Relaxed surfaces of Sc11Mg9Ni4 (Cmmm)

Miller indices refer to the conventional cell with roughly a = 14.1 Å, b = 21.1 Å, c = 3.3 Å. A slab's termination, or an adsorbate's site, needn't be the most stable one. Unless it was free, the lattice is the bulk crystal's, which may come from another functional.

A (331) slab (45 Mg, 20 Ni and 55 Sc atoms, net moment 9.6 μB), relaxed in r2SCAN:
120
Lattice="12.6892 0 0 4.8531 15.4087 0 0 0 27.3414" pbc="T T F"
Sc 2.797 1.308 7.522
Mg 13.571 9.208 7.778
Mg 7.394 13.463 7.879
Mg 12.885 3.045 7.995
Sc 13.498 6.091 8.018
Sc 7.685 0.636 8.051
Ni 8.071 3.156 8.218
Sc 0.059 -0.001 8.403
Sc 6.599 5.335 8.542
Mg 11.965 12.742 8.458
Mg 5.385 2.434 8.746
Mg 8.768 7.559 8.701
Ni 6.04 7.925 8.653
Sc 7.276 10.335 8.729
Sc 10.201 4.859 8.949
Mg 4.759 12.363 8.924
Mg 10.266 1.753 9.09
Ni 11.657 7.257 9.107
Sc 10.909 9.841 9.216
Sc 3.998 9.434 9.265
Sc 9.749 14.615 9.305
Ni 9.308 11.983 9.428
Mg 3.736 6.49 9.462
Sc 14.846 14.084 9.688
Sc 2.678 3.541 9.847
Mg 13.913 11.107 10.1
Mg 2.402 0.379 10.409
Sc 7.82 2.873 10.528
Ni 8.198 5.45 10.51
Sc 13.66 8.07 10.53
Mg 12.779 5.203 10.722
Ni 5.835 10.262 10.81
Sc 12.652 2.16 10.936
Sc 6.511 7.601 10.964
Sc 7.279 12.594 10.984
Mg 12.189 15.083 11.003
Mg 5.347 4.54 11.29
Mg 8.746 9.843 11.293
Sc 10.282 7.091 11.375
Mg 4.736 14.539 11.434
Sc 11.021 12.054 11.483
Ni 11.675 9.406 11.602
Sc 4.9 1.326 11.772
Sc 3.921 11.674 11.756
Ni 9.36 14.198 11.759
Mg 10.278 3.9 11.9
Sc 10.003 0.788 12.237
Mg 3.68 8.674 12.198
Sc 2.693 5.702 12.431
Mg 13.893 13.227 12.611
Mg 2.396 2.57 12.881
Sc 7.804 5.13 13.031
Ni 8.198 7.677 13.1
Sc 13.622 10.24 13.063
Ni 5.848 12.45 13.279
Mg 12.819 7.351 13.361
Sc 6.486 9.807 13.421
Sc 7.258 14.791 13.44
Mg 7.35 1.92 13.521
Sc 12.689 4.325 13.671
Mg 8.771 12.029 13.671
Mg 5.339 6.73 13.82
Sc 10.284 9.268 13.902
Sc 11.056 14.252 13.92
Mg 12.56 1.299 13.98
Ni 11.694 11.609 14.063
Ni 4.492 0.973 14.241
Sc 4.885 3.52 14.31
Sc 16.61 13.819 14.278
Mg 10.293 6.08 14.46
Mg 3.649 10.832 14.73
Sc 9.997 2.948 14.91
Sc 2.686 7.862 15.105
Mg 13.862 15.385 15.143
Mg 2.411 4.75 15.442
Sc 7.79 7.324 15.569
Ni 8.182 9.861 15.582
Sc 13.621 12.385 15.585
Ni 5.867 14.652 15.739
Mg 12.807 9.52 15.907
Sc 6.521 12.005 15.858
Sc 2.408 1.559 15.966
Mg 8.796 14.216 16.048
Mg 7.342 4.11 16.052
Mg 5.353 8.975 16.338
Sc 6.178 1.049 16.377
Sc 12.726 6.49 16.406
Sc 10.263 11.465 16.357
Ni 11.707 13.797 16.532
Mg 12.599 3.447 16.619
Sc 11.718 0.58 16.812
Ni 4.491 3.2 16.831
Sc 4.869 5.777 16.813
Mg 10.287 8.271 16.932
Mg 16.318 12.952 17.242
Sc 10.011 5.109 17.494
Sc 15.386 9.975 17.654
Mg 8.953 2.16 17.88
Ni 8.235 12.076 17.913
Sc 7.793 9.444 18.037
Sc 6.633 14.218 18.126
Sc 13.544 14.625 18.076
Ni 1.032 1.393 18.235
Mg 2.423 6.897 18.251
Sc 2.488 3.791 18.392
Mg 12.783 11.696 18.417
Mg 3.921 1.091 18.64
Mg 7.304 6.216 18.595
Sc 10.266 13.724 18.613
Ni 6.649 0.725 18.688
Sc 6.09 3.315 18.799
Sc 12.63 8.652 18.938
Mg 5.578 11.317 18.883
Ni 4.618 5.494 19.123
Sc 11.88 2.559 19.323
Mg 12.493 5.605 19.347
Sc 5.004 8.014 19.29
Mg 10.148 10.596 19.463
Mg 16.661 14.851 19.563
Sc 9.892 7.342 19.82

A (061) slab (45 Mg, 20 Ni and 55 Sc atoms, net moment 15.5 μB), relaxed in r2SCAN with the first 42 atoms held:
120
Lattice="14.102 0 0 -7.051 14.5349 0 0 0 26.3362" pbc="T T F"
Mg 0 13.389 11.629
Sc 0 10.271 12.288
Ni 4.99 2.677 12.598
Ni 9.112 2.677 12.598
Sc 7.051 9.93 12.612
Mg -1.508 7.364 12.748
Mg 1.508 7.364 12.748
Mg -4.931 12.301 12.66
Mg 4.931 12.301 12.66
Sc 0 0 12.839
Sc 4.426 0 12.839
Sc 9.676 0 12.839
Sc -3.449 9.708 12.822
Sc 3.449 9.708 12.822
Sc 3.602 4.827 12.855
Sc 10.5 4.827 12.855
Mg 5.543 7.171 12.93
Mg 8.559 7.171 12.93
Mg 2.12 2.233 13.018
Mg 11.982 2.233 13.018
Sc 0 4.605 13.066
Ni -2.061 11.858 13.08
Ni 2.061 11.858 13.08
Sc 7.051 4.264 13.389
Mg 7.051 1.146 14.048
Sc 0 12.564 14.707
Ni 4.99 4.969 15.017
Ni 9.112 4.969 15.017
Sc 7.051 12.222 15.031
Mg 2.12 0.059 15.079
Mg 11.982 0.059 15.079
Mg -1.508 9.656 15.167
Mg 1.508 9.656 15.167
Sc -3.449 12 15.241
Sc 3.449 12 15.241
Sc 0 2.293 15.258
Sc 4.426 2.293 15.258
Sc 9.676 2.293 15.258
Sc 3.602 7.12 15.274
Sc 10.5 7.12 15.274
Mg 5.543 9.464 15.349
Mg 8.559 9.464 15.349
Sc 0 5.786 7.667
Mg 4.934 7.84 7.722
Mg 9.168 7.84 7.722
Sc 7.051 5.469 7.803
Mg 1.573 2.717 7.938
Mg 12.529 2.717 7.938
Sc 3.727 0.182 8.041
Sc 10.375 0.182 8.041
Sc 7.051 10.053 7.957
Mg -4.756 12.106 8.043
Mg 4.756 12.106 8.043
Mg 5.589 2.641 8.095
Mg 8.513 2.641 8.095
Sc 3.566 5.168 8.055
Sc 10.536 5.168 8.055
Sc -2.508 9.749 8.183
Sc 2.508 9.749 8.183
Ni -2.074 12.476 8.173
Ni 2.074 12.476 8.173
Sc 7.051 14.509 8.193
Ni -2.049 7.126 8.484
Ni 2.049 7.126 8.484
Sc 0 14.187 8.656
Mg 0 11.1 9.29
Sc 0 7.963 9.967
Sc 7.051 7.671 10.131
Ni 5.005 0.364 10.154
Ni 9.097 0.364 10.154
Mg 4.941 10.017 10.198
Mg 9.161 10.017 10.198
Mg -1.54 5.059 10.335
Mg 1.54 5.059 10.335
Sc 7.051 12.237 10.29
Sc 3.639 2.552 10.399
Sc 10.463 2.552 10.399
Sc -3.532 7.394 10.431
Sc 3.532 7.394 10.431
Mg 5.567 4.885 10.513
Mg 8.535 4.885 10.513
Sc -2.657 12.215 10.493
Sc 2.657 12.215 10.493
Mg -4.934 14.495 10.548
Mg 4.934 14.495 10.548
Sc 0 2.312 10.599
Ni -2.086 9.551 10.652
Ni 2.086 9.551 10.652
Sc 7.051 1.957 10.996
Mg -2.088 4.522 15.438
Mg 2.088 4.522 15.438
Sc 0 6.888 15.535
Ni -2.038 14.152 15.512
Ni 2.038 14.152 15.512
Sc 7.051 6.593 15.736
Mg 7.051 3.509 16.536
Sc 7.051 0.375 17.011
Ni 5.069 7.352 17.347
Ni 9.033 7.352 17.347
Sc 0 0.036 17.405
Sc 4.395 4.741 17.483
Sc 9.707 4.741 17.483
Ni 4.952 2.086 17.597
Ni 9.15 2.086 17.597
Mg 2.229 2.393 17.596
Mg 11.873 2.393 17.596
Sc -3.53 9.375 17.646
Sc 3.53 9.375 17.646
Mg -1.479 11.91 17.555
Mg 1.479 11.91 17.555
Sc -3.324 14.365 17.613
Sc 3.324 14.365 17.613
Sc 0 4.496 17.674
Mg -5.456 11.876 17.715
Mg 5.456 11.876 17.715
Sc 0 9.116 17.867
Mg -2.076 6.746 17.955
Mg 2.076 6.746 17.955
Sc 7.051 9 17.958
Mg 7.051 6.022 18.694

A (001) slab (36 Mg, 16 Ni and 44 Sc atoms, net moment 8.3 μB), relaxed in r2SCAN with the first 48 atoms held:
96
Lattice="12.6892 0 0 -4.8531 11.7244 0 0 0 26.5646" pbc="T T F"
Mg 2.423 0.93 10.783
Mg 7.356 1.751 10.783
Mg -0.067 2.595 10.783
Ni 4.526 2.977 10.783
Mg 9.031 4.258 10.783
Ni 1.02 5.321 10.783
Mg 3.918 5.862 10.783
Ni 6.816 6.404 10.783
Mg -1.195 7.466 10.783
Ni 3.31 8.747 10.783
Mg 7.903 9.13 10.783
Mg 0.48 9.973 10.783
Mg 5.413 10.794 10.783
Sc 0 0 12.449
Sc 4.905 1.054 12.449
Sc 10.04 1.771 12.449
Sc 2.46 3.68 12.449
Sc 6.176 4.353 12.449
Sc -0.902 4.935 12.449
Sc 8.738 6.789 12.449
Sc 1.66 7.371 12.449
Sc 5.376 8.044 12.449
Sc -2.204 9.954 12.449
Sc 2.931 10.67 12.449
Mg 2.423 0.93 14.116
Mg 7.356 1.751 14.116
Mg -0.067 2.595 14.116
Ni 4.526 2.977 14.116
Mg 9.031 4.258 14.116
Ni 1.02 5.321 14.116
Mg 3.918 5.862 14.116
Ni 6.816 6.404 14.116
Mg -1.195 7.466 14.116
Ni 3.31 8.747 14.116
Mg 7.903 9.13 14.116
Mg 0.48 9.973 14.116
Mg 5.413 10.794 14.116
Sc 0 0 15.782
Sc 4.905 1.054 15.782
Sc 10.04 1.771 15.782
Sc 2.46 3.68 15.782
Sc 6.176 4.353 15.782
Sc -0.902 4.935 15.782
Sc 8.738 6.789 15.782
Sc 1.66 7.371 15.782
Sc 5.376 8.044 15.782
Sc -2.204 9.954 15.782
Sc 2.931 10.67 15.782
Mg 2.594 0.959 7.225
Mg -0.106 2.763 7.225
Mg 7.942 8.961 7.225
Mg 5.242 10.765 7.225
Mg 7.175 1.738 7.34
Mg 8.974 4.43 7.34
Mg -1.138 7.295 7.34
Mg 0.661 9.986 7.34
Mg 3.918 5.862 7.406
Ni 4.527 2.992 7.717
Ni 1.033 5.327 7.717
Ni 6.803 6.397 7.717
Ni 3.309 8.732 7.717
Sc 0 0 8.951
Sc 9.997 1.799 9.041
Sc -2.161 9.925 9.041
Sc 2.436 3.645 9.137
Sc 5.4 8.079 9.137
Sc 4.894 1.025 9.182
Sc 6.196 4.34 9.154
Sc -0.925 4.914 9.182
Sc 8.761 6.811 9.182
Sc 1.64 7.385 9.154
Sc 2.942 10.7 9.182
Mg 7.351 1.741 17.435
Mg 9.039 4.267 17.435
Mg 3.918 5.862 17.428
Mg -1.203 7.458 17.435
Mg 0.485 9.984 17.435
Mg 2.408 0.9 17.474
Mg -0.09 2.569 17.474
Ni 4.514 2.973 17.546
Ni 1.021 5.308 17.546
Ni 6.815 6.416 17.546
Ni 3.322 8.751 17.546
Mg 7.926 9.156 17.474
Mg 5.428 10.825 17.474
Sc 6.139 4.378 18.93
Sc 1.697 7.347 18.93
Sc 4.91 1.002 19.032
Sc 9.981 1.81 19.027
Sc 2.462 3.684 18.956
Sc -0.952 4.92 19.032
Sc 8.788 6.804 19.032
Sc 5.374 8.041 18.956
Sc -2.145 9.914 19.027
Sc 2.926 10.722 19.032
Sc 0 0 19.193

A (171) slab (45 Mg, 20 Ni and 55 Sc atoms, net moment 16.7 μB), relaxed in r2SCAN:
120
Lattice="14.4905 0 0 4.5624 15.4972 0 0 0 26.3776" pbc="T T F"
Mg 16.274 7.342 7.63
Sc 4.422 5.239 7.902
Ni 3.697 2.831 8.106
Sc 1.361 4.175 8.251
Sc 4.787 0.353 8.388
Mg 6.446 3.053 8.41
Mg 12.066 14.314 8.368
Mg 9.763 8.485 8.477
Sc 8.243 5.689 8.601
Sc 11.276 11.42 8.662
Ni 9.455 13.24 8.701
Sc 9.077 1.436 8.789
Mg 1.834 1.047 8.903
Sc 12.341 6.527 8.888
Sc 14.526 12.35 8.9
Mg 16.109 15.07 8.983
Mg 10.99 3.84 9.09
Mg 13.62 9.259 9.056
Ni 13.676 4.509 9.529
Mg 16.478 9.843 9.52
Sc 17.904 12.722 9.644
Sc 13.444 1.91 9.768
Ni 3.075 5.278 9.909
Sc 6.936 13.635 9.86
Sc 4.036 7.666 10.037
Mg 5.649 10.503 9.997
Ni 4.505 14.926 10.13
Sc 15.283 6.579 10.275
Mg 8.748 11.035 10.362
Sc 4.016 2.77 10.498
Mg 5.869 5.392 10.626
Ni 3.881 0.07 10.741
Mg 6.736 1.075 10.741
Sc 7.596 8.07 10.729
Sc 10.288 13.735 10.83
Sc 8.373 3.641 10.95
Sc 11.28 9.027 11.045
Mg 10.125 6.215 11.119
Sc 13.744 14.624 11.074
Mg 1.113 3.541 11.199
Ni 12.89 7.039 11.267
Mg 10.758 1.794 11.364
Mg 12.738 11.66 11.378
Sc 12.648 4.32 11.805
Mg 15.645 12.161 11.8
Sc 17.165 14.966 11.897
Sc 1.473 0.518 11.975
Ni 2.439 7.755 11.958
Sc 14.534 9.058 12.187
Sc 3.401 10.162 12.178
Ni 13.587 1.818 12.323
Mg 4.973 12.967 12.267
Sc 3.347 5.214 12.604
Mg 5.215 7.815 12.817
Mg 7.945 13.464 12.806
Sc 6.881 10.509 12.91
Ni 3.102 2.492 12.994
Mg 5.949 3.429 13.008
Sc 4.871 0.624 13.075
Sc 7.629 5.994 13.189
Mg 14.874 5.994 13.189
Sc 10.386 11.363 13.303
Mg 9.308 8.559 13.37
Ni 12.155 9.496 13.383
Sc 8.376 1.478 13.468
Mg 10.042 4.173 13.56
Mg 11.874 14.021 13.571
Sc 11.91 6.773 13.774
Ni 16.161 10.17 14.055
Mg 14.846 14.518 14.11
Sc 11.856 1.826 14.199
Sc 15.214 2.93 14.191
Ni 12.818 4.233 14.42
Sc 13.784 11.47 14.402
Sc 17.145 12.519 14.481
Sc 2.609 7.668 14.573
Mg 18.665 15.324 14.578
Mg 2.519 0.328 14.999
Mg 4.499 10.194 15.013
Ni 2.367 4.948 15.111
Mg 14.144 8.447 15.178
Sc 3.977 2.961 15.333
Mg 5.132 5.773 15.259
Sc 6.075 12.861 15.304
Sc 6.884 8.347 15.427
Sc 9.532 13.75 15.548
Sc 7.661 3.917 15.649
Mg 8.521 10.913 15.637
Ni 11.376 11.917 15.636
Mg 9.388 6.596 15.752
Sc 11.241 9.218 15.88
Mg 6.509 0.953 16.016
Sc 14.465 5.409 16.102
Ni 15.315 12.559 16.248
Sc 11.221 4.322 16.341
Mg 9.608 1.484 16.381
Ni 12.182 6.71 16.469
Sc 12.884 13.85 16.517
Sc 16.304 10.078 16.61
Sc 16.406 14.763 16.734
Ni 16.072 7.479 16.849
Mg 13.27 2.145 16.858
Mg 1.637 2.729 17.322
Mg 4.267 8.148 17.288
Mg 3.711 12.415 17.395
Sc 2.916 5.461 17.49
Mg 13.423 10.94 17.475
Sc 5.294 15.135 17.478
Sc 6.18 10.552 17.589
Sc 3.981 0.567 17.716
Ni 10.364 14.245 17.677
Sc 7.014 6.299 17.777
Mg 5.494 3.503 17.9
Mg 8.811 8.934 17.967
Sc 10.47 11.634 17.989
Mg 7.753 13.171 18.009
Sc 13.896 7.813 18.126
Ni 11.56 9.157 18.272
Sc 10.835 6.749 18.475
Mg 13.474 4.646 18.747

A (421) slab (45 Mg, 20 Ni and 55 Sc atoms, net moment 14.7 μB), relaxed in r2SCAN with the first 45 atoms held:
120
Lattice="13.1195 0 0 2.154 16.0106 0 0 0 26.6065" pbc="T T F"
Mg 1.421 9.239 11.132
Mg 6.691 1.088 11.191
Sc 11.452 10.355 11.339
Sc 3.897 2.272 11.441
Sc 0.869 6.145 11.458
Ni 6.108 15.711 11.5
Mg 11.068 7.4 11.597
Sc 8.201 8.855 11.568
Sc 8.128 13.891 11.563
Ni 9.17 11.403 11.899
Mg 1.074 3.031 12.075
Sc 11.426 4.39 12.171
Mg 8.659 5.75 12.267
Ni 2.717 13.388 12.443
Mg 11.785 1.381 12.745
Ni 5.779 9.08 12.842
Sc 3.76 10.9 12.779
Sc 3.686 15.936 12.774
Sc 8.864 2.635 12.884
Sc 5.836 6.509 12.901
Sc 13.554 14.436 13.003
Mg 3.042 7.693 13.151
Mg 10.466 15.552 13.21
Mg 5.52 13.493 13.351
Mg 13.694 11.434 13.492
Mg 5.844 3.283 13.551
Sc 10.606 12.55 13.699
Sc 3.051 4.467 13.801
Sc 13.142 8.34 13.818
Sc 5.127 0.076 13.924
Ni 3.108 1.895 13.86
Sc 7.354 11.05 13.928
Mg 10.221 9.595 13.957
Ni 8.323 13.598 14.259
Mg 13.347 5.226 14.436
Sc 10.58 6.585 14.531
Mg 7.813 7.945 14.627
Ni 14.99 15.583 14.804
Sc 0.686 2.121 15.135
Mg 10.938 3.576 15.106
Sc 2.913 13.095 15.139
Sc 8.017 4.83 15.244
Ni 4.932 11.275 15.203
Sc 4.989 8.704 15.262
Sc 10.554 0.62 15.364
Sc 0.105 0.354 7.482
Mg 10.431 1.565 7.538
Mg 2.647 13.285 8.011
Ni 4.521 8.949 8.134
Sc 12.882 14.505 8.165
Sc 5.459 6.397 8.305
Sc 2.238 10.155 8.301
Sc 5.352 11.558 8.255
Sc 7.402 1.914 8.364
Ni 7.281 4.484 8.375
Mg 4.709 3.234 8.479
Mg 12.185 11.349 8.479
Mg 7.18 9.018 8.664
Mg 2.299 7.104 8.753
Mg 9.624 14.705 8.756
Sc 12.331 8.327 9.013
Sc 1.719 3.886 9.146
Sc 6.831 15.877 9.095
Mg 12.017 5.24 9.163
Sc 8.953 6.61 9.314
Sc 9.011 11.567 9.377
Ni 7.046 13.302 9.383
Ni 9.988 9.119 9.642
Mg 1.934 0.864 9.787
Sc 12.268 2.2 9.843
Mg 9.486 3.572 9.8
Ni 3.592 11.247 10.07
Sc 9.652 0.467 10.438
Mg 14.805 15.264 10.379
Ni 6.628 6.867 10.488
Sc 4.57 8.694 10.5
Sc 4.547 13.738 10.466
Sc 6.648 4.264 10.619
Sc 14.414 12.289 10.584
Mg 3.842 5.465 10.814
Mg 11.347 13.382 10.817
Mg 6.366 11.274 11.05
Mg 2.265 9.964 15.493
Mg 7.465 1.678 15.609
Mg 4.663 15.715 15.642
Mg 12.851 13.623 15.846
Mg 5.025 5.481 15.876
Sc 2.241 6.728 16.076
Sc 9.756 14.655 16.149
Sc 4.301 2.271 16.199
Ni 2.261 4.117 16.214
Sc 12.367 10.526 16.25
Sc 6.461 13.251 16.188
Mg 9.362 11.685 16.332
Ni 7.441 15.733 16.602
Sc 9.745 8.697 16.827
Mg 12.512 7.409 16.933
Ni 11.995 1.843 17.074
Mg 6.977 10.119 17.087
Ni 3.992 13.684 17.32
Sc 15.153 15.413 17.325
Sc 13.054 4.366 17.391
Mg 10.007 5.726 17.525
Sc 7.148 6.966 17.491
Sc 4.198 11.126 17.609
Sc 9.672 2.685 17.682
Mg 6.568 3.794 17.937
Mg 1.703 1.958 18.038
Mg 14.536 12.292 17.951
Mg 4.198 7.756 18.204
Mg 12.051 15.727 18.21
Ni 1.616 6.486 18.311
Sc 1.498 9.065 18.329
Sc 6.627 0.716 18.427
Sc 3.433 4.576 18.393
Sc 11.355 12.692 18.374
Sc 5.673 15.413 18.427
Ni 4.371 1.999 18.564
Mg 8.263 13.542 18.605
Mg 11.595 9.666 19.064
